Relaxed structures: Fm-3m TiN(100) on F-43m LuNiSb(110)

6 cells of TiN(100) on 2 of LuNiSb(110), with [011] along [001]; the film is strained by +3.6% and −2.4% in the plane and −0.1% along its normal. The learned potential PET-MAD placed the film on the substrate, for up to three pairs of terminations. DFT then relaxed up to 6 Å on each side of the interface, with the rest of the substrate held and the rest of the film rigid, and the same atoms of each slab alone.

The interface (22 Lu, 36 N, 22 Ni, 22 Sb and 36 Ti atoms), relaxed in r2SCAN+rVV10:
138
Lattice="0 6.1986 0 -8.7661 0 0 0 0 50.4" pbc="T T F"
Sb -4.384 3.116 7.585
Sb -0.001 3.116 7.585
Lu -4.383 0.015 7.672
Lu 0 0.015 7.672
Ni -6.574 4.602 7.821
Ni -2.191 4.602 7.821
Sb -6.575 0.011 9.862
Sb -2.192 0.011 9.862
Ni -4.383 1.529 9.876
Ni 0 1.529 9.876
Lu -6.575 3.095 9.851
Lu -2.192 3.095 9.851
Sb -4.383 3.094 12.06
Sb 0 3.094 12.06
Ni -6.575 4.648 12.055
Ni -2.192 4.648 12.055
Lu -4.383 6.194 12.062
Lu 0 6.194 12.062
Sb -6.575 0 14.245
Sb -2.192 0 14.245
Ni -4.383 1.55 14.245
Ni 0 1.55 14.245
Lu -6.575 3.099 14.245
Lu -2.192 3.099 14.245
Lu -4.383 0 16.437
Lu 0 0 16.437
Sb -4.383 3.099 16.437
Sb 0 3.099 16.437
Ni -6.575 4.649 16.437
Ni -2.192 4.649 16.437
Sb -6.575 0 18.628
Sb -2.192 0 18.628
Ni -4.383 1.55 18.628
Ni 0 1.55 18.628
Lu -6.575 3.099 18.628
Lu -2.192 3.099 18.628
Lu -4.383 0 20.82
Lu 0 0 20.82
Sb -4.383 3.099 20.82
Sb 0 3.099 20.82
Ni -6.575 4.649 20.82
Ni -2.192 4.649 20.82
Sb -6.575 0 23.012
Sb -2.192 0 23.012
Ni -4.383 1.55 23.012
Ni 0 1.55 23.012
Lu -6.575 3.099 23.012
Lu -2.192 3.099 23.012
Lu -4.37 0.007 25.22
Lu -0.013 0.007 25.22
Sb -8.764 3.108 25.194
Sb -4.385 3.108 25.194
Ni -6.575 4.66 25.191
Ni -2.192 4.665 25.186
Sb -6.575 0.026 27.399
Ni -8.763 1.561 27.37
Ni -4.386 1.561 27.37
Lu -6.575 3.106 27.388
Lu -2.192 3.154 27.371
Sb -2.192 0.065 27.488
Sb -4.344 3.18 29.525
Sb -0.039 3.181 29.525
Ni -6.575 4.642 29.48
Ni -2.192 4.733 29.549
Lu -8.633 0.127 29.734
Lu -4.517 0.127 29.734
N -8.073 0.315 32.069
N -5.075 0.315 32.069
N -2.191 0.342 32.115
Ti -6.574 4.931 32.134
Ti -6.574 1.925 32.277
Ti -3.644 1.917 32.277
Ti -0.739 1.917 32.277
N -8.017 3.422 32.324
N -5.132 3.422 32.324
N -2.191 3.401 32.269
Ti -3.623 4.884 32.294
Ti -0.759 4.885 32.294
Ti -8.036 0.306 34.265
Ti -5.113 0.306 34.265
Ti -2.191 0.328 34.298
N -6.574 1.857 34.276
N -3.656 1.863 34.307
N -0.727 1.863 34.307
N -6.574 4.99 34.26
N -3.646 4.976 34.302
N -0.737 4.976 34.302
Ti -8.024 3.435 34.351
Ti -5.125 3.435 34.35
Ti -2.192 3.412 34.36
N -8.033 0.325 36.418
N -5.115 0.325 36.418
N -2.191 0.326 36.427
Ti -6.574 1.865 36.384
Ti -3.657 1.866 36.4
Ti -0.725 1.866 36.4
N -8.034 3.427 36.45
N -5.114 3.427 36.45
Ti -6.574 4.989 36.414
Ti -3.653 4.983 36.395
Ti -0.728 4.983 36.395
N -2.191 3.42 36.451
Ti -8.036 0.326 38.537
Ti -5.114 0.326 38.537
Ti -2.192 0.326 38.537
N -6.573 1.874 38.511
N -3.651 1.874 38.511
N -0.729 1.874 38.511
Ti -8.036 3.425 38.537
Ti -5.114 3.425 38.537
Ti -2.192 3.425 38.537
N -6.573 4.974 38.511
N -3.651 4.974 38.511
N -0.729 4.974 38.511
N -8.034 0.324 40.633
N -5.112 0.324 40.633
N -2.19 0.324 40.633
Ti -6.574 1.873 40.615
Ti -3.652 1.873 40.615
Ti -0.73 1.873 40.615
N -8.034 3.423 40.633
N -5.112 3.423 40.633
N -2.19 3.423 40.633
Ti -6.574 4.973 40.615
Ti -3.652 4.973 40.615
Ti -0.73 4.973 40.615
Ti -8.034 0.323 42.608
Ti -5.112 0.323 42.608
Ti -2.19 0.323 42.608
Ti -8.034 3.422 42.608
Ti -5.112 3.422 42.608
Ti -2.19 3.422 42.608
N -6.572 1.875 42.781
N -3.65 1.875 42.781
N -0.728 1.875 42.781
N -6.572 4.974 42.781
N -3.65 4.974 42.781
N -0.728 4.974 42.781

The strained slab of Fm-3m TiN(100) alone (36 N and 36 Ti atoms), relaxed in r2SCAN+rVV10:
72
Lattice="0 6.1986 0 -8.7661 0 0 0 0 24" pbc="T T F"
N -8.035 0.347 6.696
N -5.113 0.347 6.696
N -2.191 0.347 6.696
N -8.035 3.446 6.695
N -5.113 3.446 6.696
N -2.191 3.446 6.696
Ti -6.574 1.896 6.86
Ti -3.652 1.896 6.86
Ti -0.73 1.897 6.86
Ti -6.574 4.995 6.86
Ti -3.652 4.995 6.86
Ti -0.73 4.996 6.86
N -6.574 1.897 8.83
N -3.652 1.897 8.83
N -0.73 1.897 8.83
N -6.574 4.996 8.83
N -3.652 4.996 8.83
N -0.73 4.996 8.83
Ti -8.035 0.347 8.869
Ti -5.113 0.347 8.869
Ti -2.191 0.347 8.869
Ti -8.035 3.446 8.869
Ti -5.113 3.446 8.869
Ti -2.191 3.446 8.869
Ti -6.574 1.897 10.92
Ti -3.652 1.897 10.92
Ti -0.73 1.897 10.92
Ti -6.574 4.997 10.92
Ti -3.652 4.996 10.92
Ti -0.73 4.996 10.92
N -8.035 0.347 10.973
N -5.113 0.347 10.973
N -2.191 0.347 10.973
N -8.035 3.447 10.973
N -5.113 3.446 10.973
N -2.191 3.446 10.973
N -6.573 1.897 13.042
N -3.651 1.897 13.042
N -0.729 1.897 13.042
N -6.573 4.996 13.042
N -3.651 4.996 13.042
N -0.729 4.996 13.042
Ti -8.036 0.348 13.068
Ti -5.114 0.348 13.068
Ti -2.192 0.348 13.068
Ti -8.036 3.447 13.068
Ti -5.114 3.447 13.068
Ti -2.192 3.447 13.068
Ti -6.574 1.896 15.146
Ti -3.652 1.896 15.146
Ti -0.73 1.896 15.146
Ti -6.574 4.995 15.146
Ti -3.652 4.995 15.146
Ti -0.73 4.995 15.146
N -8.034 0.346 15.165
N -5.112 0.346 15.165
N -2.19 0.346 15.165
N -8.034 3.445 15.165
N -5.112 3.445 15.165
N -2.19 3.445 15.165
Ti -8.034 0.345 17.139
Ti -5.112 0.345 17.139
Ti -2.19 0.345 17.139
Ti -8.034 3.445 17.139
Ti -5.112 3.445 17.139
Ti -2.19 3.445 17.139
N -6.572 1.897 17.312
N -3.65 1.897 17.312
N -0.728 1.897 17.312
N -6.572 4.997 17.312
N -3.65 4.997 17.312
N -0.728 4.997 17.312
